Relaxed structures from a DFT study of a vacancy of Ga in GaN (P63mc)

They can include metastable forms and reference structures, such as a clean host or a free molecule. Learned potentials proposed many of the starting structures, and made any amorphous part.

A periodic cell (Ga149N150, charge +1), relaxed in r2SCAN:
299
Lattice="15.919 0 0 -7.9595 13.7863 0 0 0 15.5531" pbc="T T T"
Ga -0.003 1.83 0.007
Ga 3.186 1.83 0.008
Ga 6.37 1.837 0.003
Ga 9.551 1.838 0.001
Ga 12.732 1.837 0.002
Ga -1.6 4.598 0.007
Ga 1.592 4.596 -0.001
Ga 4.784 4.597 0.008
Ga 7.962 4.596 0.003
Ga 11.14 4.596 0.003
Ga -3.19 7.356 0.004
Ga -0.006 7.36 0.008
Ga 3.189 7.36 0.008
Ga 6.372 7.356 0.005
Ga 9.551 7.354 0.002
Ga -4.777 10.109 0.002
Ga -1.595 10.112 0.003
Ga 1.591 10.113 0.003
Ga 4.778 10.112 0.003
Ga 7.96 10.11 0.002
Ga -6.368 12.861 0.004
Ga -3.184 12.864 0.003
Ga 0 12.868 0.002
Ga 3.183 12.868 0.001
Ga 6.366 12.864 0.003
N -0.001 1.838 1.956
N 3.184 1.837 1.957
N 6.368 1.838 1.954
N 9.551 1.838 1.953
N 12.734 1.838 1.953
N -1.593 4.595 1.956
N 1.591 4.596 1.952
N 4.776 4.595 1.957
N 7.96 4.596 1.954
N 11.142 4.596 1.954
N -3.186 7.354 1.954
N -0.001 7.354 1.957
N 3.183 7.354 1.957
N 6.369 7.354 1.955
N 9.551 7.353 1.954
N -4.777 10.11 1.954
N -1.593 10.11 1.954
N 1.591 10.111 1.954
N 4.776 10.11 1.954
N 7.959 10.11 1.954
N -6.368 12.865 1.954
N -3.185 12.866 1.954
N -0.001 12.867 1.954
N 3.183 12.867 1.953
N 6.367 12.866 1.954
Ga 1.591 0.915 2.59
Ga 4.779 0.917 2.592
Ga 7.96 0.918 2.593
Ga 11.142 0.918 2.592
Ga 14.323 0.917 2.591
Ga -0.001 3.676 2.59
Ga 3.184 3.676 2.591
Ga 6.371 3.674 2.592
Ga 9.551 3.676 2.593
Ga 12.731 3.675 2.591
Ga -1.596 6.436 2.59
Ga 1.591 6.435 2.591
Ga 4.778 6.436 2.591
Ga 7.96 6.434 2.593
Ga 11.141 6.434 2.593
Ga -3.186 9.192 2.593
Ga -0.001 9.195 2.592
Ga 3.183 9.195 2.592
Ga 6.368 9.192 2.593
Ga 9.551 9.191 2.593
Ga -4.776 11.947 2.593
Ga -1.592 11.949 2.593
Ga 1.591 11.95 2.593
Ga 4.774 11.949 2.593
Ga 7.958 11.947 2.593
N 1.591 0.916 4.541
N 4.777 0.918 4.544
N 7.959 0.919 4.546
N 11.142 0.919 4.546
N 14.324 0.918 4.544
N -0.001 3.676 4.547
N 3.183 3.676 4.547
N 6.369 3.675 4.545
N 9.55 3.676 4.546
N 12.732 3.675 4.544
N -1.596 6.435 4.541
N 1.591 6.434 4.547
N 4.777 6.435 4.542
N 7.959 6.433 4.546
N 11.142 6.434 4.546
N -3.185 9.191 4.546
N -0.001 9.193 4.544
N 3.183 9.193 4.545
N 6.367 9.191 4.546
N 9.55 9.191 4.546
N -4.776 11.948 4.546
N -1.592 11.948 4.546
N 1.591 11.948 4.546
N 4.774 11.948 4.546
N 7.958 11.947 4.546
Ga -0.002 1.831 5.172
Ga 3.184 1.831 5.172
Ga 6.368 1.837 5.183
Ga 9.551 1.838 5.183
Ga 12.733 1.837 5.182
Ga -1.599 4.598 5.172
Ga 1.591 4.595 5.168
Ga 4.781 4.598 5.173
Ga 7.96 4.596 5.183
Ga 11.141 4.596 5.182
Ga -3.188 7.355 5.182
Ga -0.007 7.357 5.172
Ga 3.188 7.356 5.173
Ga 6.37 7.354 5.183
Ga 9.55 7.353 5.183
Ga -4.777 10.109 5.183
Ga -1.594 10.111 5.182
Ga 1.591 10.112 5.183
Ga 4.776 10.111 5.183
Ga 7.959 10.109 5.183
Ga -6.368 12.863 5.182
Ga -3.184 12.865 5.182
Ga -0.001 12.867 5.183
Ga 3.183 12.867 5.183
Ga 6.366 12.865 5.182
N 0.001 1.831 7.126
N 3.181 1.832 7.127
N 6.365 1.839 7.138
N 9.551 1.838 7.137
N 12.736 1.839 7.138
N -1.598 4.601 7.126
N 1.589 4.594 7.146
N 4.778 4.6 7.128
N 7.958 4.596 7.137
N 11.142 4.596 7.137
N -3.186 7.353 7.137
N -0.007 7.354 7.127
N 3.188 7.353 7.128
N 6.367 7.353 7.138
N 9.55 7.353 7.137
N -4.777 10.109 7.137
N -1.594 10.11 7.137
N 1.591 10.108 7.138
N 4.775 10.109 7.137
N 7.959 10.109 7.137
N -6.369 12.865 7.137
N -3.185 12.866 7.137
N -0.001 12.867 7.137
N 3.183 12.867 7.137
N 6.367 12.866 7.137
Ga -0.006 3.673 7.732
Ga 3.184 3.674 7.734
Ga 1.589 6.436 7.734
Ga 1.591 0.914 7.768
Ga 4.775 0.916 7.771
Ga 7.959 0.919 7.774
Ga 11.142 0.919 7.774
Ga 14.326 0.917 7.77
Ga 6.368 3.676 7.771
Ga 9.55 3.675 7.772
Ga 12.732 3.677 7.77
Ga -1.597 6.436 7.768
Ga 4.778 6.435 7.77
Ga 7.96 6.434 7.774
Ga 11.14 6.434 7.773
Ga -3.186 9.192 7.774
Ga -0.003 9.193 7.771
Ga 3.184 9.192 7.771
Ga 6.368 9.192 7.774
Ga 9.55 9.191 7.774
Ga -4.776 11.946 7.774
Ga -1.592 11.948 7.772
Ga 1.591 11.949 7.774
Ga 4.774 11.948 7.772
Ga 7.958 11.946 7.773
N 1.592 0.908 9.728
N 4.781 0.91 9.728
N 7.959 0.919 9.729
N 11.143 0.919 9.729
N 14.322 0.912 9.728
N -0.199 3.562 9.655
N 3.382 3.56 9.658
N 6.375 3.676 9.729
N 9.551 3.674 9.727
N 12.726 3.676 9.728
N -1.602 6.44 9.728
N 4.784 6.439 9.73
N 7.961 6.434 9.729
N 11.14 6.434 9.729
N 1.59 6.664 9.658
N -3.187 9.193 9.729
N -0.006 9.201 9.728
N 3.186 9.198 9.729
N 6.368 9.193 9.729
N 9.55 9.191 9.728
N -4.776 11.945 9.729
N -1.591 11.949 9.727
N 1.591 11.948 9.729
N 4.773 11.949 9.727
N 7.958 11.946 9.729
Ga 0.009 1.791 10.391
Ga 3.177 1.789 10.391
Ga 6.37 1.835 10.37
Ga 9.551 1.837 10.369
Ga 12.732 1.837 10.369
Ga -1.628 4.627 10.391
Ga 4.811 4.627 10.393
Ga 7.968 4.6 10.371
Ga 11.133 4.601 10.37
Ga -3.199 7.361 10.371
Ga -0.046 7.372 10.391
Ga 3.228 7.368 10.393
Ga 6.381 7.361 10.371
Ga 9.551 7.356 10.369
Ga -4.779 10.108 10.369
Ga -1.602 10.117 10.37
Ga 1.591 10.114 10.37
Ga 4.784 10.116 10.371
Ga 7.961 10.108 10.369
Ga -6.368 12.851 10.371
Ga -3.183 12.856 10.37
Ga 0 12.868 10.368
Ga 3.182 12.868 10.369
Ga 6.366 12.856 10.37
N 0 1.828 12.328
N 3.184 1.827 12.329
N 6.367 1.838 12.322
N 9.551 1.839 12.321
N 12.735 1.839 12.321
N -1.601 4.601 12.328
N 4.785 4.601 12.33
N 7.962 4.597 12.322
N 11.14 4.597 12.321
N -3.185 7.353 12.323
N -0.01 7.359 12.329
N 3.193 7.359 12.33
N 6.368 7.353 12.324
N 9.551 7.354 12.321
N -4.777 10.109 12.321
N -1.596 10.112 12.322
N 1.591 10.11 12.322
N 4.778 10.112 12.322
N 7.96 10.11 12.321
N -6.368 12.866 12.323
N -3.185 12.864 12.322
N -0.001 12.867 12.321
N 3.184 12.867 12.321
N 6.367 12.864 12.321
N 1.594 4.597 12.568
Ga 1.592 0.91 12.977
Ga 4.785 0.909 12.967
Ga 7.962 0.918 12.962
Ga 11.141 0.918 12.962
Ga 14.317 0.909 12.966
Ga -0.045 3.651 12.967
Ga 3.229 3.65 12.97
Ga 6.381 3.673 12.967
Ga 9.551 3.675 12.964
Ga 12.721 3.673 12.966
Ga -1.6 6.439 12.977
Ga 4.783 6.439 12.979
Ga 7.962 6.435 12.965
Ga 11.14 6.435 12.964
Ga 1.591 6.487 12.97
Ga -3.187 9.193 12.964
Ga -0.005 9.205 12.967
Ga 3.187 9.205 12.967
Ga 6.37 9.193 12.965
Ga 9.551 9.191 12.963
Ga -4.776 11.945 12.964
Ga -1.591 11.949 12.964
Ga 4.774 11.949 12.964
Ga 7.959 11.945 12.964
Ga 1.591 11.951 12.962
N 1.592 0.917 14.922
N 4.777 0.917 14.916
N 7.96 0.919 14.913
N 11.143 0.919 14.913
N 14.326 0.918 14.915
N -0.007 3.673 14.921
N 3.191 3.672 14.924
N 6.37 3.676 14.916
N 9.551 3.676 14.914
N 12.733 3.676 14.915
N -1.594 6.435 14.922
N 1.592 6.442 14.924
N 4.777 6.435 14.923
N 7.959 6.434 14.915
N 11.142 6.434 14.915
N -3.185 9.192 14.915
N -0.001 9.193 14.916
N 3.184 9.193 14.916
N 6.367 9.191 14.915
N 9.551 9.191 14.915
N -4.776 11.948 14.915
N -1.592 11.949 14.914
N 1.591 11.949 14.913
N 4.775 11.949 14.914
N 7.959 11.948 14.915

A periodic cell (Ga149N150, net moment 3 μB), relaxed in r2SCAN:
299
Lattice="15.919 0 0 -7.9595 13.7863 0 0 0 15.5531" pbc="T T T"
Ga 6.37 1.841 0.001
Ga 9.546 1.841 0.001
Ga 3.187 1.859 0.013
Ga 12.729 1.859 0.013
Ga -1.614 4.589 0.013
Ga 1.611 4.589 0.013
Ga 4.781 4.599 0.001
Ga 7.958 4.597 0.001
Ga 11.135 4.599 0.001
Ga -3.19 7.355 0.001
Ga 3.187 7.355 0.001
Ga 6.368 7.352 0
Ga 9.549 7.352 0.001
Ga -4.778 10.105 0.001
Ga -1.593 10.11 -0.001
Ga 1.59 10.11 -0.001
Ga 4.775 10.105 0.001
Ga 7.958 10.102 0.001
Ga -6.384 12.853 0.013
Ga -0.001 12.867 -0.001
Ga 6.382 12.853 0.013
N 3.193 1.843 1.958
N 6.369 1.84 1.954
N 9.547 1.84 1.954
N 12.723 1.843 1.958
N -1.603 4.602 1.958
N 1.6 4.602 1.958
N 4.776 4.596 1.955
N 7.958 4.597 1.954
N 11.14 4.597 1.955
N -3.188 7.355 1.954
N -0.001 7.353 1.953
N 3.185 7.355 1.954
N 6.367 7.352 1.954
N 9.549 7.352 1.954
N -4.777 10.106 1.954
N -1.594 10.11 1.953
N 1.591 10.11 1.953
N 4.774 10.106 1.954
N 7.958 10.108 1.955
N -6.368 12.856 1.957
N -3.185 12.867 1.953
N -0.001 12.868 1.953
N 3.182 12.867 1.953
N 6.365 12.856 1.958
N -0.001 1.838 2.149
Ga 1.615 0.905 2.577
Ga 4.781 0.918 2.593
Ga 7.958 0.919 2.593
Ga 11.135 0.918 2.593
Ga 14.302 0.905 2.577
Ga -0.001 3.704 2.577
Ga 3.186 3.678 2.6
Ga 6.368 3.677 2.594
Ga 9.549 3.677 2.594
Ga 12.731 3.678 2.6
Ga -1.596 6.44 2.593
Ga 1.593 6.44 2.593
Ga 4.776 6.434 2.594
Ga 7.958 6.434 2.594
Ga 11.14 6.434 2.594
Ga -3.185 9.191 2.593
Ga -0.001 9.192 2.591
Ga 3.182 9.191 2.593
Ga 6.366 9.189 2.594
Ga 9.55 9.189 2.594
Ga -4.773 11.943 2.593
Ga -1.593 11.948 2.591
Ga 1.59 11.948 2.591
Ga 4.77 11.943 2.593
Ga 7.958 11.945 2.6
N 1.599 0.914 4.545
N 4.777 0.919 4.546
N 7.958 0.919 4.546
N 11.139 0.919 4.546
N 14.317 0.914 4.545
N -0.001 3.686 4.545
N 3.184 3.678 4.55
N 6.367 3.677 4.547
N 9.549 3.677 4.547
N 12.732 3.678 4.55
N -1.594 6.437 4.546
N 1.592 6.437 4.546
N 4.775 6.434 4.547
N 7.958 6.434 4.547
N 11.141 6.434 4.547
N -3.185 9.191 4.546
N -0.001 9.192 4.545
N 3.182 9.191 4.546
N 6.366 9.19 4.547
N 9.55 9.19 4.547
N -4.775 11.946 4.546
N -1.593 11.948 4.545
N 1.59 11.948 4.545
N 4.772 11.946 4.546
N 7.958 11.946 4.55
Ga -0.001 1.838 5.166
Ga 3.186 1.838 5.184
Ga 6.368 1.838 5.185
Ga 9.549 1.838 5.186
Ga 12.73 1.838 5.184
Ga -1.595 4.599 5.184
Ga 1.592 4.599 5.184
Ga 4.777 4.597 5.186
Ga 7.958 4.596 5.186
Ga 11.14 4.597 5.186
Ga -3.186 7.354 5.186
Ga -0.001 7.354 5.184
Ga 3.183 7.354 5.186
Ga 6.367 7.353 5.186
Ga 9.55 7.353 5.186
Ga -4.776 10.109 5.186
Ga -1.593 10.11 5.185
Ga 1.59 10.11 5.185
Ga 4.774 10.109 5.186
Ga 7.958 10.108 5.186
Ga -6.367 12.864 5.184
Ga -3.184 12.867 5.184
Ga -0.001 12.867 5.185
Ga 3.181 12.867 5.184
Ga 6.364 12.864 5.184
N -0.001 1.838 7.126
N 3.184 1.838 7.136
N 6.367 1.839 7.138
N 9.55 1.839 7.138
N 12.732 1.838 7.136
N -1.594 4.597 7.136
N 1.591 4.597 7.136
N 4.776 4.597 7.138
N 7.958 4.596 7.139
N 11.14 4.597 7.138
N -3.186 7.353 7.138
N -0.001 7.354 7.137
N 3.183 7.353 7.138
N 6.366 7.353 7.139
N 9.55 7.353 7.139
N -4.777 10.11 7.138
N -1.593 10.11 7.138
N 1.59 10.11 7.138
N 4.774 10.11 7.138
N 7.958 10.108 7.138
N -6.368 12.866 7.136
N -3.184 12.867 7.137
N -0.001 12.867 7.138
N 3.182 12.867 7.137
N 6.366 12.866 7.136
Ga 1.59 0.92 7.769
Ga 4.775 0.919 7.776
Ga 7.958 0.919 7.778
Ga 11.141 0.919 7.776
Ga 14.327 0.92 7.77
Ga -0.001 3.675 7.77
Ga 3.184 3.677 7.773
Ga 6.367 3.676 7.777
Ga 9.55 3.676 7.778
Ga 12.733 3.677 7.773
Ga -1.593 6.435 7.776
Ga 1.59 6.435 7.776
Ga 4.775 6.434 7.778
Ga 7.958 6.434 7.778
Ga 11.142 6.434 7.778
Ga -3.185 9.191 7.778
Ga -0.001 9.191 7.778
Ga 3.182 9.191 7.778
Ga 6.366 9.191 7.777
Ga 9.55 9.191 7.778
Ga -4.776 11.948 7.776
Ga -1.593 11.948 7.778
Ga 1.59 11.948 7.778
Ga 4.773 11.948 7.776
Ga 7.958 11.947 7.773
N 1.591 0.919 9.723
N 4.775 0.919 9.728
N 7.958 0.919 9.731
N 11.141 0.919 9.728
N 14.326 0.919 9.723
N -0.001 3.677 9.723
N 3.184 3.677 9.724
N 6.367 3.676 9.73
N 9.55 3.676 9.73
N 12.733 3.677 9.725
N -1.593 6.435 9.728
N 1.59 6.435 9.728
N 4.774 6.434 9.73
N 7.958 6.434 9.731
N 11.142 6.434 9.73
N -3.185 9.191 9.731
N -0.001 9.191 9.731
N 3.182 9.191 9.731
N 6.366 9.191 9.73
N 9.55 9.191 9.73
N -4.776 11.948 9.728
N -1.593 11.948 9.731
N 1.591 11.948 9.731
N 4.773 11.948 9.728
N 7.958 11.947 9.724
Ga -0.001 1.838 10.357
Ga 3.183 1.839 10.362
Ga 6.366 1.838 10.369
Ga 9.551 1.838 10.369
Ga 12.733 1.839 10.363
Ga -1.594 4.595 10.362
Ga 1.592 4.595 10.363
Ga 4.775 4.596 10.368
Ga 7.958 4.596 10.369
Ga 11.142 4.596 10.368
Ga -3.185 7.353 10.369
Ga -0.001 7.352 10.37
Ga 3.182 7.353 10.369
Ga 6.366 7.353 10.369
Ga 9.55 7.353 10.369
Ga -4.777 10.111 10.369
Ga -1.593 10.11 10.369
Ga 1.591 10.11 10.369
Ga 4.774 10.111 10.369
Ga 7.958 10.11 10.368
Ga -6.37 12.866 10.362
Ga -3.186 12.868 10.37
Ga -0.001 12.867 10.369
Ga 3.183 12.868 10.37
Ga 6.367 12.867 10.363
N -0.001 1.838 12.314
N 3.182 1.842 12.312
N 6.365 1.838 12.322
N 9.551 1.838 12.322
N 12.734 1.842 12.312
N -1.596 4.594 12.312
N 1.594 4.594 12.312
N 4.775 4.596 12.321
N 7.958 4.596 12.322
N 11.141 4.596 12.322
N -3.185 7.352 12.322
N -0.001 7.35 12.324
N 3.182 7.352 12.322
N 6.366 7.353 12.322
N 9.55 7.353 12.322
N -4.777 10.111 12.322
N -1.593 10.11 12.323
N 1.59 10.11 12.323
N 4.775 10.111 12.322
N 7.958 10.109 12.321
N -6.372 12.866 12.312
N -3.187 12.869 12.323
N -0.001 12.867 12.323
N 3.185 12.869 12.323
N 6.37 12.866 12.312
Ga 1.581 0.925 12.951
Ga 4.769 0.922 12.961
Ga 7.958 0.919 12.959
Ga 11.147 0.922 12.961
Ga 14.335 0.925 12.952
Ga -0.001 3.666 12.951
Ga 3.182 3.676 12.957
Ga 6.366 3.676 12.96
Ga 9.55 3.677 12.96
Ga 12.734 3.676 12.957
Ga -1.593 6.428 12.961
Ga 1.59 6.428 12.961
Ga 4.774 6.434 12.96
Ga 7.958 6.434 12.96
Ga 11.142 6.434 12.96
Ga -3.185 9.191 12.959
Ga -0.001 9.189 12.961
Ga 3.183 9.191 12.959
Ga 6.366 9.191 12.96
Ga 9.55 9.191 12.96
Ga -1.595 11.949 12.961
Ga 1.592 11.949 12.961
Ga 7.958 11.949 12.957
Ga -4.782 11.951 12.961
Ga 4.779 11.951 12.961
N 1.744 0.831 14.858
N 14.173 0.831 14.858
N 4.782 0.922 14.915
N 7.958 0.918 14.913
N 11.134 0.922 14.916
N 3.193 3.682 14.913
N 6.369 3.678 14.914
N 9.547 3.678 14.914
N 12.723 3.682 14.913
N -0.001 3.854 14.858
N -1.6 6.439 14.916
N 1.597 6.439 14.916
N 4.777 6.435 14.914
N 7.958 6.434 14.914
N 11.139 6.435 14.914
N -3.184 9.191 14.913
N -0.001 9.19 14.915
N 3.182 9.191 14.913
N 6.366 9.188 14.914
N 9.55 9.188 14.914
N -4.776 11.94 14.915
N -1.594 11.949 14.915
N 1.591 11.949 14.915
N 4.773 11.94 14.915
N 7.958 11.936 14.913
Ga -0.001 7.349 15.551
Ga -3.189 12.869 15.551
Ga 3.186 12.869 15.551

A periodic cell (Ga149N150, charge -1, net moment 2 μB), relaxed in r2SCAN:
299
Lattice="15.919 0 0 -7.9595 13.7863 0 0 0 15.5531" pbc="T T T"
Ga -0.001 1.838 0.002
Ga 3.184 1.836 0.001
Ga 6.367 1.837 -0.001
Ga 9.549 1.837 -0.001
Ga 12.732 1.836 0.001
Ga -1.597 4.597 0.001
Ga 1.594 4.597 0.001
Ga 4.775 4.595 -0.001
Ga 7.958 4.595 0
Ga 11.142 4.595 -0.001
Ga 6.367 7.352 0
Ga 9.55 7.352 0
Ga 7.958 10.109 0
Ga -6.368 12.866 0.001
Ga 6.365 12.866 0.001
N -0.001 7.352 1.932
N -1.597 10.113 1.949
N 1.594 10.113 1.949
N -0.001 12.869 1.948
N -0.001 1.834 1.955
N 3.183 1.836 1.955
N 6.367 1.838 1.954
N 9.55 1.838 1.954
N 12.733 1.836 1.955
N -1.595 4.589 1.957
N 1.592 4.589 1.957
N 4.776 4.595 1.954
N 7.958 4.595 1.955
N 11.14 4.595 1.954
N -3.191 7.354 1.954
N 3.188 7.354 1.954
N 6.368 7.353 1.954
N 9.548 7.353 1.954
N -4.781 10.112 1.951
N 4.778 10.112 1.951
N 7.958 10.11 1.954
N -6.369 12.867 1.955
N -3.186 12.868 1.952
N 3.183 12.868 1.952
N 6.367 12.867 1.955
Ga 1.591 0.919 2.594
Ga 4.775 0.918 2.593
Ga 7.958 0.917 2.592
Ga 11.141 0.918 2.593
Ga 14.325 0.919 2.594
Ga -0.001 3.675 2.589
Ga 3.183 3.676 2.592
Ga 6.366 3.676 2.594
Ga 9.55 3.676 2.594
Ga 12.733 3.676 2.592
Ga -1.589 6.437 2.576
Ga 1.587 6.437 2.576
Ga 4.775 6.434 2.591
Ga 7.958 6.434 2.594
Ga 11.142 6.434 2.591
Ga -3.186 9.192 2.584
Ga -0.001 9.187 2.572
Ga 3.183 9.192 2.584
Ga 6.366 9.191 2.592
Ga 9.55 9.191 2.592
Ga -4.776 11.948 2.592
Ga -1.592 11.947 2.587
Ga 1.59 11.947 2.587
Ga 4.773 11.948 2.592
Ga 7.958 11.948 2.593
N 1.591 0.92 4.547
N 4.774 0.92 4.546
N 7.958 0.92 4.546
N 11.142 0.92 4.546
N 14.325 0.92 4.547
N -0.001 3.674 4.541
N 3.185 3.676 4.545
N 6.366 3.677 4.548
N 9.55 3.677 4.548
N 12.731 3.676 4.545
N -1.594 6.435 4.533
N 1.591 6.435 4.533
N 4.777 6.433 4.544
N 7.958 6.434 4.547
N 11.139 6.433 4.544
N -3.189 9.193 4.535
N -0.001 9.194 4.528
N 3.186 9.193 4.535
N 6.367 9.192 4.546
N 9.549 9.192 4.546
N -4.777 11.95 4.545
N 4.774 11.95 4.545
N 7.958 11.949 4.547
N -1.593 11.952 4.538
N 1.59 11.952 4.538
Ga -0.001 1.84 5.186
Ga 3.183 1.839 5.187
Ga 6.367 1.838 5.187
Ga 9.55 1.838 5.187
Ga 12.733 1.839 5.187
Ga -1.592 4.597 5.174
Ga 1.59 4.597 5.174
Ga 4.774 4.597 5.187
Ga 7.958 4.596 5.187
Ga 11.143 4.597 5.187
Ga -3.185 7.356 5.173
Ga -0.001 7.358 5.168
Ga 3.182 7.356 5.172
Ga 6.365 7.354 5.186
Ga 9.551 7.354 5.186
Ga -4.775 10.11 5.184
Ga -1.594 10.11 5.174
Ga 1.591 10.11 5.174
Ga 4.773 10.11 5.184
Ga 7.958 10.11 5.186
Ga -6.368 12.868 5.186
Ga -3.183 12.866 5.186
Ga -0.001 12.865 5.186
Ga 3.18 12.866 5.186
Ga 6.365 12.868 5.186
N -0.001 1.839 7.139
N 3.182 1.841 7.139
N 6.366 1.84 7.139
N 9.55 1.84 7.139
N 12.735 1.841 7.139
N -1.59 4.595 7.123
N 1.587 4.595 7.123
N 4.772 4.598 7.141
N 7.958 4.596 7.14
N 11.144 4.598 7.141
N -3.187 7.359 7.12
N -0.001 7.361 7.119
N 3.184 7.359 7.12
N 6.366 7.354 7.139
N 9.551 7.354 7.139
N -4.78 10.112 7.136
N -1.603 10.113 7.113
N 1.6 10.113 7.113
N 4.777 10.112 7.136
N 7.958 10.111 7.139
N -6.369 12.869 7.138
N -3.185 12.869 7.137
N -0.001 12.865 7.138
N 3.183 12.869 7.137
N 6.367 12.869 7.138
Ga 1.591 0.921 7.778
Ga 4.774 0.919 7.778
Ga 7.958 0.915 7.779
Ga 11.142 0.919 7.778
Ga 14.326 0.921 7.778
Ga -0.001 3.682 7.774
Ga 3.175 3.683 7.779
Ga 6.364 3.678 7.779
Ga 9.552 3.678 7.779
Ga 12.741 3.683 7.779
Ga -1.58 6.448 7.752
Ga 1.577 6.448 7.752
Ga 4.766 6.44 7.779
Ga 7.958 6.436 7.778
Ga 11.15 6.44 7.779
Ga -3.179 9.194 7.773
Ga -0.001 9.199 7.795
Ga 3.177 9.194 7.773
Ga 6.365 9.193 7.779
Ga 9.552 9.193 7.779
Ga -4.775 11.949 7.777
Ga -1.592 11.937 7.783
Ga 1.59 11.937 7.783
Ga 4.772 11.949 7.777
Ga 7.958 11.949 7.778
N 1.59 0.918 9.732
N 4.772 0.924 9.731
N 7.958 0.921 9.731
N 11.144 0.924 9.731
N 14.326 0.918 9.732
N -0.001 3.667 9.729
N 3.182 3.67 9.733
N 6.365 3.679 9.732
N 9.551 3.679 9.732
N 12.734 3.67 9.732
N -1.775 6.328 9.651
N 1.772 6.328 9.651
N 4.781 6.439 9.732
N 7.958 6.435 9.731
N 11.135 6.439 9.732
N -3.192 9.2 9.724
N 3.189 9.2 9.724
N 6.368 9.195 9.732
N 9.549 9.195 9.732
N -0.001 9.336 9.658
N 7.958 11.95 9.731
N -4.781 11.952 9.73
N -1.608 11.962 9.731
N 1.605 11.962 9.731
N 4.778 11.952 9.73
Ga -0.001 1.834 10.373
Ga 3.182 1.836 10.373
Ga 6.367 1.838 10.369
Ga 9.55 1.838 10.369
Ga 12.734 1.836 10.373
Ga -1.576 4.582 10.395
Ga 1.573 4.582 10.395
Ga 4.769 4.601 10.369
Ga 7.958 4.597 10.37
Ga 11.147 4.601 10.369
Ga -3.185 7.382 10.389
Ga 3.182 7.382 10.389
Ga 6.368 7.357 10.372
Ga 9.548 7.357 10.372
Ga -4.773 10.114 10.37
Ga -1.568 10.083 10.363
Ga 1.565 10.083 10.363
Ga 4.77 10.114 10.369
Ga 7.958 10.112 10.37
Ga -6.369 12.867 10.371
Ga -3.185 12.868 10.371
Ga -0.001 12.855 10.361
Ga 3.183 12.868 10.371
Ga 6.366 12.867 10.371
N -0.001 1.835 12.326
N 3.184 1.835 12.326
N 6.366 1.838 12.323
N 9.55 1.838 12.323
N 12.732 1.835 12.326
N -1.596 4.582 12.332
N 1.593 4.582 12.332
N 4.775 4.595 12.323
N 7.958 4.596 12.323
N 11.141 4.595 12.323
N -3.191 7.353 12.329
N 3.188 7.353 12.329
N 6.368 7.353 12.324
N 9.548 7.353 12.324
N -4.778 10.11 12.324
N -1.597 10.111 12.319
N 1.594 10.111 12.319
N 4.775 10.11 12.324
N 7.958 10.11 12.324
N -6.37 12.867 12.324
N -3.187 12.868 12.324
N -0.001 12.867 12.318
N 3.184 12.868 12.324
N 6.367 12.867 12.324
N -0.001 7.331 12.447
Ga -1.561 6.447 12.942
Ga 1.558 6.447 12.942
Ga -0.001 9.141 12.913
Ga 1.591 0.919 12.963
Ga 4.776 0.916 12.962
Ga 7.958 0.914 12.957
Ga 11.141 0.916 12.962
Ga 14.325 0.919 12.963
Ga -0.001 3.679 12.971
Ga 3.182 3.676 12.965
Ga 6.366 3.676 12.96
Ga 9.551 3.676 12.96
Ga 12.734 3.676 12.965
Ga 4.77 6.435 12.962
Ga 7.958 6.434 12.962
Ga 11.146 6.435 12.962
Ga -3.175 9.19 12.96
Ga 3.172 9.19 12.96
Ga 6.364 9.191 12.961
Ga 9.552 9.191 12.961
Ga -4.775 11.947 12.961
Ga -1.59 11.937 12.953
Ga 1.587 11.937 12.953
Ga 4.772 11.947 12.961
Ga 7.958 11.948 12.962
N 1.591 0.917 14.917
N 4.775 0.918 14.916
N 7.958 0.919 14.913
N 11.141 0.918 14.916
N 14.325 0.917 14.917
N -0.001 3.673 14.923
N 3.187 3.67 14.918
N 6.368 3.675 14.915
N 9.549 3.675 14.915
N 12.729 3.67 14.918
N -1.614 6.419 14.929
N 1.611 6.419 14.929
N 4.781 6.432 14.916
N 7.958 6.433 14.916
N 11.135 6.432 14.916
N -3.188 9.191 14.916
N -0.001 9.205 14.914
N 3.185 9.191 14.916
N 6.367 9.191 14.915
N 9.549 9.191 14.915
N -4.778 11.948 14.915
N 4.775 11.948 14.915
N 7.958 11.948 14.916
N -1.595 11.951 14.911
N 1.592 11.951 14.911
Ga -0.001 7.351 15.503
Ga -1.586 10.107 15.543
Ga 1.583 10.107 15.543
Ga -0.001 12.864 15.546
Ga -3.185 7.349 15.551
Ga 3.182 7.349 15.551
Ga -4.775 10.109 15.55
Ga 4.772 10.109 15.55
Ga -3.183 12.865 15.55
Ga 3.18 12.865 15.55
